Relaxed point defects in Cu3Hg2Ga3Te8 (P-4)

Each is one defect in a periodic cell, named by the atoms that it adds and removes. Nearby atoms may have rearranged, and its site needn't be the most stable one. Unless it was free, the lattice is the bulk crystal's, which may come from another functional.

Te in place of one Hg atom (Cu12Ga12Hg7Te33, charge +2), relaxed in r2SCAN+rVV10:
64
Lattice="12.1884 0 0 0 12.1884 0 0 0 12.37" pbc="T T T"
Ga 9.103 3.08 0.001
Cu 6.108 6.126 0.03
Cu 6.104 12.179 0.044
Cu 12.135 12.176 0.023
Te 1.441 1.514 1.442
Te 4.641 4.571 1.442
Te 10.696 4.614 1.43
Te 1.429 7.661 1.422
Te 7.542 1.518 1.495
Te 7.545 7.641 1.502
Te 4.621 10.665 1.462
Te 10.697 10.659 1.477
Cu 12.054 2.967 2.804
Ga 3.097 6.189 2.825
Cu 6.066 3.047 2.928
Cu 6.046 9.131 2.929
Cu 12.155 9.127 2.914
Ga 2.986 12.15 2.91
Ga 9.145 6.113 2.964
Ga 9.127 12.176 2.971
Te 1.325 4.643 4.057
Te 4.662 1.482 4.408
Te 10.77 1.465 4.4
Te 7.646 4.466 4.368
Te 4.672 7.558 4.403
Te 10.749 7.612 4.421
Te 1.521 10.551 4.373
Te 7.543 10.617 4.385
Te 2.954 3.171 5.9
Hg 9.273 2.985 6.165
Hg 0.092 6.001 6.214
Hg 6.245 5.977 6.179
Hg 3.136 9.042 6.161
Hg 9.196 9.104 6.173
Hg 0.084 12.035 6.193
Hg 6.284 12.039 6.375
Te 7.672 1.576 8.025
Te 10.606 4.638 7.999
Te 1.551 7.609 7.986
Te 7.635 7.604 7.981
Te 4.467 10.712 8.004
Te 10.552 10.766 8.003
Te 1.524 1.404 8.081
Te 4.598 4.694 8.102
Ga 12.159 3.068 9.439
Cu 9.132 6.143 9.447
Ga 6.074 9.164 9.399
Ga 12.138 9.172 9.375
Cu 3.056 0.011 9.518
Cu 9.099 0.045 9.495
Ga 6.096 3.062 9.491
Cu 3.047 6.135 9.476
Te 4.593 1.457 10.948
Te 10.648 1.472 10.937
Te 1.495 4.66 10.912
Te 7.602 4.696 10.922
Te 4.594 7.578 10.924
Te 10.67 7.578 10.895
Te 7.574 10.748 10.913
Te 1.446 10.771 10.894
Ga 3.03 3.058 12.345
Cu 12.175 6.117 12.344
Ga 3.007 9.181 12.323
Ga 9.117 9.146 12.351

Te in place of one Hg atom (Cu12Ga12Hg7Te33, charge +1, atomic moments summing to 0.7 μB), loosely relaxed in r2SCAN+rVV10:
64
Lattice="12.1884 0 0 0 12.1884 0 0 0 12.37" pbc="T T T"
Cu 6.112 6.123 0.027
Cu 12.163 6.15 0.013
Cu 12.14 12.161 0.018
Cu 6.13 12.138 0.075
Te 1.444 1.496 1.441
Te 4.634 4.582 1.444
Te 10.659 4.612 1.421
Te 1.443 7.71 1.418
Te 7.58 1.518 1.481
Te 7.544 7.644 1.503
Te 4.616 10.628 1.473
Te 10.693 10.656 1.482
Cu 11.986 2.908 2.766
Ga 3.086 6.216 2.821
Cu 6.097 3.043 2.884
Cu 12.151 9.136 2.935
Ga 2.998 12.13 2.914
Ga 9.149 0.002 2.984
Ga 9.118 6.108 2.981
Cu 6.03 9.091 2.964
Te 1.242 4.672 3.955
Te 4.705 1.443 4.336
Te 10.798 1.432 4.444
Te 7.594 4.486 4.391
Te 4.689 7.49 4.449
Te 10.745 7.6 4.425
Te 1.478 10.599 4.408
Te 7.524 10.637 4.38
Te 3.048 3.326 5.593
Hg 9.264 2.997 6.126
Hg 3.138 9.061 6.111
Hg 0.12 5.973 6.22
Hg 9.185 9.114 6.155
Hg 6.158 5.824 6.345
Hg 6.287 12.043 6.409
Hg 0.241 12.151 6.355
Te 7.674 1.593 8.031
Te 10.608 4.63 7.991
Te 1.567 7.603 7.973
Te 7.621 7.61 7.956
Te 4.449 10.717 8.011
Te 10.577 10.765 7.972
Te 1.642 1.568 8.109
Te 4.481 4.567 8.161
Cu 9.129 6.149 9.424
Ga 6.068 9.156 9.393
Ga 12.139 9.162 9.36
Cu 3.063 0.036 9.539
Cu 9.112 0.033 9.466
Ga 6.081 3.054 9.523
Ga 12.154 3.057 9.45
Cu 3.013 6.139 9.513
Te 10.647 1.461 10.931
Te 7.604 4.692 10.911
Te 4.592 7.575 10.918
Te 10.663 7.577 10.889
Te 7.581 10.74 10.897
Te 1.449 10.772 10.87
Te 4.615 1.436 11.002
Te 1.462 4.666 10.951
Ga 9.104 3.074 12.339
Ga 3.019 9.193 12.289
Ga 3.029 3.06 12.354
Ga 9.117 9.146 12.35

Cu in place of one Te atom (Cu13Ga12Hg8Te31, charge +1), relaxed in r2SCAN+rVV10:
64
Lattice="12.1884 0 0 0 12.1884 0 0 0 12.37" pbc="T T T"
Cu 6.111 0.035 0.034
Ga 9.144 3.05 0.036
Ga 9.167 9.165 0.005
Cu 0.008 0.004 0.056
Te 1.468 7.663 1.441
Te 7.538 1.549 1.54
Te 1.524 1.567 1.507
Te 4.646 4.65 1.457
Te 10.768 4.658 1.49
Te 7.598 7.636 1.532
Te 4.642 10.723 1.508
Te 10.739 10.667 1.521
Cu 11.951 2.841 2.761
Cu 6.023 3.082 2.946
Cu 6.084 9.146 2.944
Ga 2.925 6.002 2.977
Cu 0.024 9.119 2.951
Ga 9.116 12.161 2.993
Ga 3.093 0.055 3.053
Ga 9.183 6.119 3.053
Cu 1.305 4.465 3.825
Te 4.594 7.561 4.349
Te 7.597 4.523 4.411
Te 1.563 10.585 4.408
Te 10.749 1.458 4.477
Te 4.458 1.758 4.529
Te 10.952 7.453 4.472
Te 7.591 10.576 4.463
Hg 2.492 3.456 5.932
Hg 0.369 5.465 6.03
Hg 6.064 0.023 6.157
Hg 9.193 3.014 6.194
Hg 6.091 6.024 6.218
Hg 3.132 8.986 6.233
Hg 9.335 8.99 6.154
Hg 0.175 12.04 6.281
Te 4.403 4.606 7.935
Te 1.469 7.494 7.918
Te 7.622 1.508 7.987
Te 1.586 1.562 7.971
Te 10.642 4.633 7.986
Te 7.639 7.594 7.952
Te 4.485 10.733 7.989
Te 10.577 10.745 7.998
Ga 12.169 3.043 9.434
Ga 6.055 3.091 9.374
Cu 9.133 6.135 9.438
Cu 3.042 6.151 9.44
Ga 0.005 9.154 9.355
Ga 6.11 9.182 9.381
Cu 9.111 0.046 9.475
Cu 3.041 0.06 9.46
Te 4.592 1.49 10.918
Te 10.673 1.455 10.946
Te 1.496 4.669 10.909
Te 7.611 4.656 10.906
Te 4.599 7.587 10.892
Te 10.672 7.588 10.88
Te 1.492 10.769 10.9
Te 7.592 10.758 10.935
Cu 0.016 6.166 12.347
Ga 3.082 3.121 12.354
Cu 6.162 6.17 12.357
Ga 3.089 9.194 12.354

Cu in place of one Te atom (Cu13Ga12Hg8Te31, charge -1), relaxed in r2SCAN+rVV10:
64
Lattice="12.1884 0 0 0 12.1884 0 0 0 12.37" pbc="T T T"
Cu 6.108 0.058 0.033
Ga 9.118 3.073 0.025
Ga 3.063 9.228 0.011
Ga 9.158 9.186 0.025
Cu 0.002 0.015 0.072
Te 4.752 4.628 1.352
Te 1.525 7.658 1.44
Te 1.53 1.581 1.493
Te 7.553 1.55 1.546
Te 10.754 4.655 1.454
Te 7.586 7.659 1.526
Te 4.652 10.748 1.519
Te 10.751 10.663 1.549
Cu 11.948 2.861 2.74
Cu 6.03 3.064 2.95
Ga 2.864 5.744 2.865
Ga 3.08 0.067 3.046
Ga 9.185 6.125 3.026
Cu 0.014 9.069 2.954
Cu 6.049 9.132 2.969
Ga 9.137 12.181 3.008
Cu 1.406 4.334 3.947
Te 4.55 7.468 4.264
Te 7.617 4.515 4.402
Te 1.558 10.579 4.392
Te 7.606 10.576 4.45
Te 10.77 1.493 4.488
Te 4.464 1.751 4.527
Te 10.981 7.382 4.474
Hg 2.611 3.422 6.079
Hg 0.419 5.262 6.117
Hg 9.387 8.965 6.11
Hg 9.246 3.071 6.233
Hg 6.1 6.077 6.16
Hg 3.14 8.89 6.173
Hg 6.068 12.186 6.151
Hg 0.181 12.034 6.278
Te 1.405 7.527 7.901
Te 7.614 7.653 7.936
Te 4.445 10.724 7.941
Te 7.606 1.525 7.966
Te 1.529 1.559 8.026
Te 4.443 4.683 7.972
Te 10.572 10.739 7.998
Te 10.571 4.701 8.082
Cu 3.036 0.05 9.443
Ga 6.046 3.105 9.366
Cu 2.993 6.215 9.436
Ga 0.018 9.177 9.384
Ga 6.071 9.222 9.377
Cu 9.1 0.058 9.458
Ga 12.11 3.074 9.454
Cu 9.07 6.224 9.476
Te 4.596 1.483 10.885
Te 1.497 4.671 10.908
Te 7.6 4.673 10.891
Te 4.58 7.637 10.892
Te 10.666 7.619 10.904
Te 1.498 10.796 10.916
Te 7.587 10.77 10.934
Te 10.65 1.455 10.967
Ga 3.11 3.121 12.339
Cu 0.034 6.186 12.349
Cu 6.171 6.219 12.317

Cu in place of one Te atom (Cu13Ga12Hg8Te31, charge -3), loosely relaxed in r2SCAN+rVV10:
64
Lattice="12.1884 0 0 0 12.1884 0 0 0 12.37" pbc="T T T"
Cu 6.126 0.079 0.03
Ga 3.077 3.115 0.03
Ga 9.129 9.163 0.021
Cu 12.118 12.159 0.025
Ga 9.176 3.068 0.071
Cu 6.033 6.123 0.071
Te 1.515 7.845 1.33
Te 1.508 1.443 1.411
Te 7.565 7.62 1.522
Te 4.7 10.713 1.493
Te 10.677 10.684 1.541
Te 7.527 1.594 1.56
Te 10.88 4.63 1.553
Te 4.521 4.673 1.569
Cu 12.081 2.808 2.869
Cu 12.185 9.14 2.941
Ga 3.131 0.017 3.026
Cu 5.983 3.088 2.997
Ga 9.191 6.12 3.016
Cu 6.026 9.074 2.989
Ga 9.036 12.155 3.019
Ga 2.566 5.999 3.055
Cu 0.474 5.138 3.77
Te 7.616 4.55 4.434
Te 11.091 7.299 4.382
Te 4.524 7.495 4.356
Te 1.536 10.614 4.42
Te 10.694 1.388 4.468
Hg 1.897 3.056 4.502
Te 7.588 10.507 4.481
Te 4.486 1.673 4.57
Hg 9.5 8.927 6.046
Hg 6.152 0.018 6.183
Hg 9.375 3.142 6.232
Hg 1.121 5.162 6.32
Hg 6.029 6.011 6.283
Hg 3.146 8.968 6.26
Hg 0.314 12.166 6.389
Te 1.675 1.817 7.906
Te 4.391 4.499 7.925
Te 7.656 7.651 7.939
Te 7.659 1.583 7.993
Te 1.398 7.59 7.97
Te 10.616 10.741 7.967
Te 4.484 10.788 8.011
Te 10.675 4.785 8.057
Cu 9.118 0.02 9.424
Cu 3 0.211 9.387
Ga 12.139 3.071 9.415
Ga 6.07 3.161 9.4
Cu 3.043 6.155 9.379
Ga 0.056 9.237 9.425
Ga 6.079 9.179 9.376
Cu 9.064 6.153 9.493
Te 4.602 1.53 10.92
Te 10.641 1.461 10.938
Te 1.506 4.67 10.916
Te 4.579 7.602 10.887
Te 10.659 7.622 10.9
Te 7.585 10.762 10.925
Te 1.517 10.911 10.872
Te 7.59 4.683 11.011
Ga 3.089 9.308 12.274
Cu 0.057 6.215 12.352

Cu in place of one Te atom (Cu13Ga12Hg8Te31, charge -2, atomic moments summing to 0.7 μB), loosely relaxed in r2SCAN+rVV10:
64
Lattice="12.1884 0 0 0 12.1884 0 0 0 12.37" pbc="T T T"
Cu 6.124 0.062 0.032
Cu 6.081 6.157 0.034
Ga 9.128 9.172 0.019
Cu 12.138 12.181 0.032
Ga 9.169 3.054 0.061
Te 1.512 7.79 1.349
Te 1.5 1.496 1.443
Te 10.861 4.631 1.545
Te 4.579 4.665 1.501
Te 7.56 7.64 1.534
Te 4.688 10.716 1.51
Te 10.696 10.684 1.534
Te 7.527 1.578 1.564
Cu 12.125 2.884 2.904
Cu 0.002 9.138 2.925
Ga 3.099 0.019 3.022
Cu 5.974 3.068 2.993
Ga 2.667 5.937 2.981
Ga 9.171 6.116 3.008
Cu 6.042 9.105 3.007
Ga 9.087 12.185 3.018
Cu 0.486 5.232 3.77
Te 4.525 7.479 4.348
Te 7.601 4.536 4.419
Te 11.068 7.318 4.366
Te 1.525 10.603 4.416
Te 10.745 1.443 4.49
Hg 2.049 3.263 4.491
Te 7.627 10.532 4.486
Te 4.448 1.683 4.564
Hg 9.484 8.902 6.126
Hg 9.338 3.14 6.227
Hg 3.139 8.98 6.226
Hg 6.166 12.168 6.23
Hg 6.012 5.967 6.27
Hg 0.945 5.141 6.367
Hg 0.286 12.142 6.381
Te 1.651 1.776 7.902
Te 4.375 4.496 7.927
Te 7.628 7.611 7.931
Te 7.651 1.597 7.987
Te 1.436 7.581 7.964
Te 10.621 10.742 7.995
Te 4.452 10.777 8.006
Te 10.641 4.755 8.075
Cu 9.105 0.046 9.424
Cu 2.985 0.189 9.399
Ga 12.138 3.055 9.412
Ga 6.056 3.161 9.399
Cu 3.047 6.136 9.393
Ga 0.043 9.205 9.436
Ga 6.08 9.187 9.365
Cu 9.062 6.166 9.493
Te 4.603 1.512 10.913
Te 10.647 1.454 10.934
Te 1.495 4.669 10.913
Te 4.589 7.593 10.874
Te 10.652 7.612 10.911
Te 7.584 10.764 10.916
Te 1.517 10.871 10.896
Te 7.601 4.677 10.992
Ga 3.108 9.273 12.296
Ga 3.078 3.113 12.365
Cu 0.04 6.191 12.358

Cu in place of one Ga atom (Cu13Ga11Hg8Te32, charge -2), relaxed in r2SCAN+rVV10:
64
Lattice="12.1884 0 0 0 12.1884 0 0 0 12.37" pbc="T T T"
Te 10.731 4.565 1.424
Te 1.45 1.538 1.453
Te 7.539 1.525 1.475
Te 4.634 4.595 1.46
Te 1.461 7.626 1.47
Te 7.554 7.616 1.466
Te 4.616 10.682 1.459
Te 10.701 10.673 1.466
Ga 3.033 0.02 2.941
Cu 12.173 3.047 2.921
Cu 6.088 3.059 2.905
Ga 9.165 6.07 2.923
Cu 6.082 9.14 2.909
Cu 12.17 9.137 2.899
Ga 9.132 0.013 2.961
Ga 3.047 6.089 2.956
Te 4.667 1.51 4.376
Te 10.768 1.474 4.404
Te 1.541 4.488 4.391
Te 7.636 4.486 4.368
Te 4.681 7.578 4.396
Te 10.781 7.564 4.37
Te 1.507 10.596 4.366
Te 7.611 10.585 4.391
Hg 3.066 2.818 6.238
Hg 9.331 3.049 6.211
Hg 0.006 5.889 6.243
Hg 6.188 5.937 6.227
Hg 3.121 9.061 6.16
Hg 9.278 9.059 6.164
Hg 6.176 12.105 6.219
Hg 0.238 12.152 6.279
Te 7.631 1.537 7.973
Te 4.451 4.648 7.992
Te 1.518 7.604 7.963
Te 7.611 7.637 7.965
Te 4.444 10.771 7.993
Te 10.582 10.765 7.983
Te 1.439 1.617 8.088
Te 10.598 4.627 8.073
Cu 2.97 0.087 9.437
Ga 6.053 3.086 9.393
Cu 9.096 6.148 9.427
Ga 6.05 9.198 9.377
Ga 12.158 9.18 9.382
Cu 9.114 0.058 9.484
Cu 12.116 3.123 9.464
Cu 3 6.146 9.494
Te 10.71 1.503 10.845
Te 4.555 1.498 10.909
Te 1.463 4.626 10.856
Te 7.601 4.635 10.903
Te 4.584 7.588 10.895
Te 10.674 7.565 10.892
Te 1.469 10.766 10.911
Te 7.574 10.753 10.899
Ga 9.171 2.972 12.309
Ga 2.995 3.135 12.326
Cu 0.033 6.094 12.349
Ga 3.024 9.161 12.343
Ga 9.126 9.151 12.34
Cu 6.075 0.021 12.363
Cu 12.13 0.029 12.368
Cu 6.097 6.101 12.353

Cu in place of one Ga atom (Cu13Ga11Hg8Te32, charge -1, atomic moments summing to 0.8 μB), relaxed in r2SCAN+rVV10:
64
Lattice="12.1884 0 0 0 12.1884 0 0 0 12.37" pbc="T T T"
Cu 6.081 0.014 0.001
Cu 12.133 0.031 0.003
Te 10.733 4.571 1.437
Te 1.45 1.535 1.464
Te 7.543 1.526 1.475
Te 4.634 4.591 1.462
Te 1.459 7.627 1.473
Te 7.55 7.623 1.463
Te 4.621 10.675 1.459
Te 10.708 10.672 1.468
Ga 3.039 0.014 2.945
Cu 12.173 3.047 2.926
Cu 6.087 3.057 2.906
Ga 9.158 6.079 2.927
Cu 6.082 9.139 2.912
Cu 12.17 9.139 2.905
Ga 9.135 0.013 2.961
Ga 3.045 6.088 2.956
Te 4.672 1.506 4.381
Te 10.771 1.476 4.406
Te 1.54 4.483 4.395
Te 7.631 4.488 4.366
Te 4.679 7.58 4.395
Te 10.78 7.567 4.375
Te 1.507 10.594 4.371
Te 7.612 10.586 4.388
Hg 3.069 2.827 6.23
Hg 9.324 3.052 6.196
Hg 0.01 5.893 6.235
Hg 6.185 5.949 6.216
Hg 3.124 9.065 6.153
Hg 9.27 9.064 6.156
Hg 6.176 12.1 6.212
Hg 0.228 12.153 6.273
Te 7.639 1.538 7.969
Te 4.454 4.646 7.99
Te 1.518 7.598 7.961
Te 7.619 7.63 7.96
Te 4.442 10.775 7.987
Te 10.583 10.765 7.982
Te 1.449 1.608 8.09
Te 10.588 4.632 8.071
Cu 2.974 0.084 9.443
Ga 6.057 3.085 9.392
Cu 12.112 3.125 9.441
Cu 9.093 6.151 9.436
Ga 6.048 9.194 9.354
Ga 12.157 9.178 9.382
Cu 9.12 0.066 9.478
Cu 2.987 6.133 9.485
Te 4.564 1.488 10.908
Te 10.717 1.511 10.861
Te 1.449 4.615 10.875
Te 7.594 4.644 10.905
Te 4.578 7.576 10.888
Te 10.674 7.565 10.893
Te 1.47 10.764 10.911
Te 7.575 10.758 10.894
Ga 9.164 2.997 12.323
Ga 3.006 3.115 12.331
Ga 3.024 9.159 12.342
Ga 9.13 9.155 12.339
Cu 0.029 6.097 12.36
Cu 6.09 6.106 12.359

Hg in place of one Te atom (Cu12Ga12Hg9Te31, charge +2), relaxed in r2SCAN+rVV10:
64
Lattice="12.1884 0 0 0 12.1884 0 0 0 12.37" pbc="T T T"
Cu 12.171 0.028 0.029
Cu 0.003 6.127 0.002
Te 4.644 4.604 1.43
Te 1.474 7.633 1.439
Te 7.555 1.526 1.479
Te 1.498 1.551 1.472
Te 10.74 4.596 1.456
Te 7.575 7.635 1.499
Te 4.651 10.695 1.462
Te 10.724 10.679 1.472
Cu 11.978 2.849 2.777
Cu 6.093 3.081 2.87
Ga 3.131 6.177 2.876
Cu 0.063 9.182 2.867
Cu 6.099 9.16 2.917
Ga 9.137 12.182 2.949
Ga 3.076 0.013 2.95
Ga 9.142 6.068 2.962
Hg 1.563 4.328 4.128
Te 10.844 7.577 4.317
Te 4.668 1.56 4.364
Te 7.594 4.505 4.377
Te 4.702 7.589 4.4
Te 1.563 10.592 4.366
Te 7.609 10.589 4.407
Te 10.775 1.441 4.454
Hg 9.136 2.916 6.105
Hg 9.249 9.027 6.135
Hg 6.207 5.993 6.246
Hg 3.185 9.095 6.152
Hg 0.078 11.94 6.238
Hg 6.158 12.093 6.227
Hg 3.159 2.842 6.261
Hg 11.873 6.293 6.512
Te 1.459 1.497 7.976
Te 7.601 1.526 7.99
Te 10.468 4.53 8.045
Te 4.442 4.666 7.965
Te 7.646 7.618 7.984
Te 1.57 7.667 7.99
Te 10.531 10.72 8.014
Te 4.46 10.763 8.007
Ga 6.048 3.099 9.395
Ga 6.08 9.2 9.384
Ga 12.151 9.197 9.433
Cu 2.986 0.077 9.457
Cu 9.091 0.059 9.466
Ga 12.166 3.086 9.452
Cu 3.017 6.148 9.457
Cu 9.092 6.139 9.496
Te 4.574 1.482 10.891
Te 10.667 1.465 10.91
Te 1.493 4.681 10.906
Te 7.565 4.66 10.933
Te 4.587 7.589 10.876
Te 10.67 7.572 10.91
Te 1.487 10.779 10.927
Te 7.584 10.76 10.913
Ga 3.05 3.083 12.326
Ga 3.082 9.183 12.335
Cu 6.095 0.029 12.365
Ga 9.124 3.042 12.351
Cu 6.107 6.172 12.365
Ga 9.135 9.165 12.353

Hg in place of one Te atom (Cu12Ga12Hg9Te31, charge -2), loosely relaxed in r2SCAN+rVV10:
64
Lattice="12.1884 0 0 0 12.1884 0 0 0 12.37" pbc="T T T"
Cu 6.09 0.046 0.02
Ga 3.081 3.108 0.015
Ga 9.157 9.161 0.023
Cu 12.102 0.051 0.071
Ga 9.108 3.062 0.056
Cu 12.185 6.111 0.085
Te 4.813 4.648 1.325
Te 1.481 7.779 1.396
Te 1.489 1.503 1.479
Te 7.49 1.541 1.54
Te 7.591 7.649 1.535
Te 4.661 10.729 1.531
Te 10.688 10.683 1.549
Te 10.753 4.528 1.592
Ga 3.166 6.216 2.705
Cu 11.916 2.652 2.989
Cu 6.011 3.063 2.988
Cu 6.059 9.121 2.977
Cu 12.135 9.111 3.001
Ga 8.954 12.066 3.01
Ga 3.119 0.08 3.064
Ga 9.19 6.136 3.06
Hg 1.626 4.385 3.315
Te 7.623 4.513 4.435
Te 4.618 7.58 4.415
Te 1.537 10.611 4.415
Te 10.545 1.241 4.548
Te 10.979 7.381 4.501
Te 7.505 10.532 4.541
Te 4.339 1.853 4.552
Hg 1.159 2.758 5.482
Hg 1.463 5.708 5.907
Hg 6.082 0.259 6.05
Hg 9.34 8.879 6.149
Hg 9.383 3.173 6.269
Hg 5.976 5.834 6.271
Hg 3.086 9.034 6.308
Hg 0.186 11.938 6.444
Te 10.9 4.815 7.89
Te 4.591 10.804 7.938
Te 7.635 1.617 7.973
Te 4.282 4.474 7.953
Te 7.61 7.521 7.956
Te 1.596 1.598 8.075
Te 1.418 7.652 8.087
Te 10.516 10.673 8.075
Ga 6.126 9.185 9.348
Cu 9.066 0.076 9.45
Ga 12.119 3.106 9.442
Ga 6.04 3.175 9.374
Cu 9.248 6.079 9.362
Cu 3.048 6.16 9.443
Cu 3.117 0.012 9.466
Ga 0.023 9.247 9.539
Te 4.605 1.521 10.911
Te 10.619 1.492 10.938
Te 7.694 4.678 10.864
Te 4.606 7.637 10.878
Te 7.589 10.753 10.934
Te 1.499 4.679 10.961
Te 10.676 7.565 10.951
Te 1.506 10.898 10.979
Cu 6.239 6.218 12.263
Ga 3.093 9.273 12.331

Hg in place of one Te atom (Cu12Ga12Hg9Te31, charge -4), relaxed in r2SCAN+rVV10:
64
Lattice="12.1884 0 0 0 12.1884 0 0 0 12.37" pbc="T T T"
Cu 6.048 0.068 0.001
Ga 9.165 3.042 0.047
Cu 0.006 6.1 0.07
Ga 9.116 9.192 0.097
Ga 2.974 3.253 0.45
Te 5.071 4.781 1.401
Te 1.261 1.221 1.541
Te 7.549 1.515 1.518
Te 1.575 7.611 1.474
Te 7.568 7.592 1.492
Te 10.801 10.613 1.525
Te 4.64 10.696 1.499
Te 10.79 4.519 1.596
Cu 6.125 9.149 2.92
Ga 9.111 12.09 2.941
Cu 6.022 2.995 2.986
Ga 3.317 6.126 2.988
Ga 9.118 6.063 3.02
Cu 12.182 8.995 2.993
Ga 3.013 12.143 3.048
Cu 11.935 2.697 3.06
Hg 2.165 3.799 3.296
Te 7.629 4.424 4.441
Te 7.552 10.616 4.441
Te 4.284 1.767 4.48
Te 10.795 7.424 4.492
Te 4.839 7.674 4.532
Te 1.543 10.47 4.463
Te 10.537 1.276 4.613
Hg 1.478 6.37 5.09
Hg 0.381 3.737 5.581
Hg 6.013 0.165 6.044
Hg 9.277 9.059 6.153
Hg 6.14 5.856 6.339
Hg 9.191 3.128 6.423
Hg 3.122 8.998 6.395
Hg 0.299 12.096 6.355
Te 1.665 1.733 7.92
Te 4.36 4.469 7.918
Te 7.534 1.505 8.043
Te 10.821 4.767 7.964
Te 1.397 7.456 7.995
Te 7.651 7.612 8.006
Te 10.639 10.715 8.037
Te 4.513 10.865 8.003
Cu 9.077 -0.001 9.434
Ga 12.181 3.075 9.437
Cu 3.03 6.065 9.422
Cu 9.224 6.149 9.437
Ga 6.079 9.242 9.366
Cu 3.042 0.219 9.483
Ga 5.962 3.105 9.47
Ga 0.039 9.115 9.455
Te 7.707 4.632 10.844
Te 4.577 7.602 10.814
Te 10.635 1.451 10.889
Te 1.55 10.791 10.867
Te 7.565 10.761 10.943
Te 1.493 4.638 10.97
Te 10.672 7.591 11
Te 4.489 1.627 11.083
Cu 6.272 6.261 12.141
Ga 3.077 9.184 12.343
Cu 12.073 12.059 12.275

Hg in place of one Te atom (Cu12Ga12Hg9Te31, charge +1, atomic moments summing to 0.6 μB), relaxed in r2SCAN+rVV10:
64
Lattice="12.1884 0 0 0 12.1884 0 0 0 12.37" pbc="T T T"
Cu 12.186 0.014 0.049
Ga 9.129 3.062 0.019
Ga 9.14 9.181 0.001
Te 4.713 4.606 1.365
Te 1.486 7.648 1.431
Te 7.55 1.533 1.501
Te 1.504 1.572 1.486
Te 10.746 4.644 1.461
Te 7.575 7.652 1.507
Te 4.645 10.725 1.478
Te 10.737 10.67 1.505
Cu 11.971 2.88 2.769
Ga 3.068 6.02 2.828
Cu 6.092 3.096 2.898
Cu 0.029 9.125 2.914
Cu 6.073 9.159 2.925
Ga 3.063 0.031 2.983
Ga 9.17 6.128 2.994
Ga 9.132 12.174 2.971
Hg 1.487 4.455 4.22
Te 4.631 7.558 4.338
Te 4.603 1.636 4.4
Te 7.631 4.515 4.384
Te 10.894 7.512 4.416
Te 1.571 10.57 4.372
Te 7.61 10.571 4.419
Te 10.765 1.467 4.455
Hg 9.298 9 6.147
Hg 9.196 2.973 6.173
Hg 6.168 6.038 6.17
Hg 3.152 8.991 6.185
Hg 0.089 11.955 6.209
Hg 6.125 12.116 6.184
Hg 3.084 2.94 6.318
Hg 0.058 5.701 6.281
Te 1.472 7.58 7.932
Te 1.427 1.498 7.997
Te 7.594 1.516 7.972
Te 4.462 4.715 7.99
Te 7.609 7.636 7.957
Te 10.538 10.74 8.003
Te 4.439 10.752 7.969
Te 10.471 4.596 8.103
Cu 2.985 0.068 9.437
Ga 6.056 3.099 9.382
Ga 6.069 9.225 9.376
Ga 12.161 9.183 9.383
Cu 9.092 0.067 9.465
Ga 12.123 3.084 9.471
Cu 2.99 6.194 9.453
Cu 9.063 6.207 9.495
Te 4.574 1.479 10.871
Te 1.494 4.675 10.907
Te 7.59 4.66 10.914
Te 4.587 7.614 10.876
Te 10.662 7.604 10.901
Te 1.484 10.776 10.911
Te 7.584 10.771 10.917
Te 10.654 1.456 10.952
Ga 3.076 3.089 12.326
Cu 0.008 6.16 12.347
Cu 6.151 6.203 12.326
Ga 3.076 9.204 12.345
Cu 6.095 0.045 12.369

Hg in place of one Te atom (Cu12Ga12Hg9Te31, charge -1, atomic moments summing to 0.6 μB), relaxed in r2SCAN+rVV10:
64
Lattice="12.1884 0 0 0 12.1884 0 0 0 12.37" pbc="T T T"
Cu 6.098 0.037 0.032
Ga 9.076 3.058 0.019
Cu 0 6.153 0.008
Ga 9.144 9.169 0.026
Cu 12.111 12.187 0.041
Te 1.511 1.497 1.427
Te 4.748 4.659 1.356
Te 1.466 7.731 1.405
Te 7.511 1.546 1.546
Te 10.726 4.593 1.461
Te 7.577 7.645 1.524
Te 4.655 10.729 1.53
Te 10.712 10.666 1.553
Cu 11.859 2.697 2.685
Ga 3.036 6.119 2.803
Ga 3.078 0.049 3.047
Cu 6.02 3.086 2.95
Ga 9.185 6.117 3.017
Cu 6.078 9.139 2.971
Cu 12.167 9.096 2.987
Ga 9.077 12.161 3.009
Hg 1.687 4.114 3.575
Te 7.622 4.507 4.404
Te 4.622 7.562 4.381
Te 1.547 10.583 4.411
Te 10.693 1.435 4.498
Te 4.464 1.74 4.518
Te 10.971 7.372 4.478
Te 7.586 10.571 4.473
Hg 0.699 5.465 5.986
Hg 6.084 0.053 6.136
Hg 9.355 8.944 6.1
Hg 2.522 3.281 6.188
Hg 6.13 5.976 6.231
Hg 9.293 3.118 6.27
Hg 3.106 8.969 6.261
Hg 0.106 11.998 6.284
Te 7.616 1.557 7.964
Te 4.41 4.645 7.995
Te 10.689 4.764 8.003
Te 1.398 7.581 7.96
Te 7.619 7.623 7.963
Te 10.534 10.701 8.019
Te 4.483 10.77 7.969
Te 1.45 1.487 8.09
Cu 9.078 0.053 9.446
Ga 6.044 3.108 9.379
Cu 2.989 6.22 9.445
Cu 9.131 6.166 9.443
Ga 0.022 9.208 9.436
Ga 6.075 9.211 9.379
Cu 3.048 0.054 9.476
Ga 12.082 3.1 9.457
Te 4.596 1.499 10.911
Te 10.61 1.472 10.946
Te 1.486 4.679 10.923
Te 7.614 4.668 10.873
Te 4.575 7.637 10.894
Te 10.66 7.608 10.916
Te 1.492 10.833 10.95
Te 7.584 10.76 10.938
Ga 3.088 3.129 12.347
Cu 6.191 6.208 12.293
Ga 3.072 9.254 12.356
